Relaxed structures from a DFT study of these cases:
- P in place of one Ir atom in the top plane of the Ir(100) surface
- P in place of one Ir atom 3.8 Å below the Ir(100) surface

They can include metastable forms, forms that only their symmetry keeps from distorting, and reference structures, such as a clean host or a free molecule. Many lattices were held, and may come from another functional. Learned potentials proposed many of the starting structures, and made any amorphous part.

A slab (47 Ir and 1 P atoms), relaxed in rev-vdW-DF2 with the first 16 atoms held:
48
Lattice="7.7231 0 0 0 7.7231 0 0 0 23.2" pbc="T T F"
Ir 1.931 0 5.5
Ir 5.792 0 5.5
Ir 0 1.931 5.5
Ir 3.862 1.931 5.5
Ir 1.931 3.862 5.5
Ir 5.792 3.862 5.5
Ir 0 5.792 5.5
Ir 3.862 5.792 5.5
Ir 0 0 7.431
Ir 3.862 0 7.431
Ir 1.931 1.931 7.431
Ir 5.792 1.931 7.431
Ir 0 3.862 7.431
Ir 3.862 3.862 7.431
Ir 1.931 5.792 7.431
Ir 5.792 5.792 7.431
Ir 3.863 5.792 9.348
Ir 7.721 5.792 9.347
Ir 3.865 1.931 9.362
Ir 7.717 1.931 9.36
Ir 1.933 3.873 9.358
Ir 5.79 3.864 9.351
Ir 1.933 7.712 9.358
Ir 5.79 7.721 9.351
Ir 3.861 0 11.292
Ir 7.719 0.013 11.291
Ir 1.927 1.931 11.3
Ir 5.787 1.931 11.294
Ir 3.861 3.862 11.292
Ir 7.719 3.85 11.29
Ir 1.926 5.793 11.285
Ir 5.8 5.793 11.291
Ir 5.799 0.012 13.207
Ir 0.029 1.932 13.228
Ir 3.812 1.931 13.231
Ir 5.799 3.851 13.206
Ir 0.007 5.793 13.193
Ir 3.848 5.793 13.203
Ir 1.935 0.028 13.25
Ir 1.935 3.835 13.25
Ir 3.894 3.896 15.027
Ir 1.941 5.793 15.031
Ir 5.794 5.793 15.039
Ir 3.894 7.689 15.027
Ir 5.729 1.931 15.102
Ir 0.011 3.9 15.1
Ir 0.012 7.688 15.1
P 0.045 1.932 16.252

A slab (47 Ir and 1 P atoms), relaxed in rev-vdW-DF2 with the first 16 atoms held:
48
Lattice="7.7231 0 0 0 7.7231 0 0 0 23.2" pbc="T T F"
Ir 1.931 0 5.5
Ir 5.792 0 5.5
Ir 0 1.931 5.5
Ir 3.862 1.931 5.5
Ir 1.931 3.862 5.5
Ir 5.792 3.862 5.5
Ir 0 5.792 5.5
Ir 3.862 5.792 5.5
Ir 0 0 7.431
Ir 3.862 0 7.431
Ir 1.931 1.931 7.431
Ir 5.792 1.931 7.431
Ir 0 3.862 7.431
Ir 3.862 3.862 7.431
Ir 1.931 5.792 7.431
Ir 5.792 5.792 7.431
Ir 5.792 0 9.346
Ir 0 1.931 9.346
Ir 3.862 1.931 9.346
Ir 0 5.792 9.346
Ir 3.862 5.792 9.346
Ir 1.931 0 9.357
Ir 1.931 3.862 9.371
Ir 5.793 3.862 9.357
Ir 3.864 0.001 11.271
Ir 7.722 0.001 11.271
Ir 5.793 1.93 11.271
Ir 1.931 1.953 11.299
Ir 0.022 3.862 11.299
Ir 3.84 3.862 11.299
Ir 1.931 5.771 11.299
Ir 5.793 5.795 11.271
Ir 1.931 0.001 13.19
Ir 5.793 0.001 13.234
Ir 0.014 1.945 13.201
Ir 3.849 1.945 13.201
Ir 5.793 3.863 13.19
Ir 0.013 5.781 13.201
Ir 3.85 5.781 13.201
Ir 3.866 0.001 15.034
Ir 7.72 0.001 15.034
Ir 5.793 1.929 15.033
Ir 1.932 1.984 14.998
Ir 0.052 3.863 14.999
Ir 3.811 3.863 14.997
Ir 1.932 5.743 14.997
Ir 5.793 5.798 15.034
P 1.932 3.864 16.46

A slab (47 Ir and 1 P atoms), relaxed in rev-vdW-DF2 with the first 16 atoms held:
48
Lattice="7.7231 0 0 0 7.7231 0 0 0 23.2" pbc="T T F"
Ir 1.931 0 5.5
Ir 5.792 0 5.5
Ir 0 1.931 5.5
Ir 3.862 1.931 5.5
Ir 1.931 3.862 5.5
Ir 5.792 3.862 5.5
Ir 0 5.792 5.5
Ir 3.862 5.792 5.5
Ir 0 0 7.431
Ir 3.862 0 7.431
Ir 1.931 1.931 7.431
Ir 5.792 1.931 7.431
Ir 0 3.862 7.431
Ir 3.862 3.862 7.431
Ir 1.931 5.792 7.431
Ir 5.792 5.792 7.431
Ir 1.938 -0.001 9.352
Ir 5.788 -0.001 9.352
Ir 0.001 1.935 9.352
Ir 3.863 1.928 9.37
Ir 1.929 3.86 9.367
Ir 5.795 3.86 9.37
Ir 0.001 5.786 9.352
Ir 3.863 5.794 9.368
P 3.849 3.871 10.966
Ir 1.921 1.916 11.31
Ir 5.807 1.917 11.311
Ir 0.003 3.858 11.307
Ir 1.921 5.803 11.309
Ir 5.808 5.802 11.311
Ir 0.001 7.722 11.29
Ir 3.866 7.72 11.307
Ir 0.005 1.922 13.248
Ir 3.868 1.939 13.242
Ir 1.951 3.856 13.239
Ir 5.785 3.856 13.242
Ir 0.005 5.791 13.248
Ir 3.868 5.773 13.239
Ir 1.932 7.718 13.247
Ir 5.801 7.719 13.248
Ir 3.866 7.716 15.05
Ir 1.936 1.922 15.079
Ir 5.801 1.922 15.08
Ir 0.007 3.857 15.05
Ir 3.867 3.856 15.06
Ir 1.937 5.787 15.079
Ir 5.802 5.788 15.079
Ir 0.008 7.716 15.077
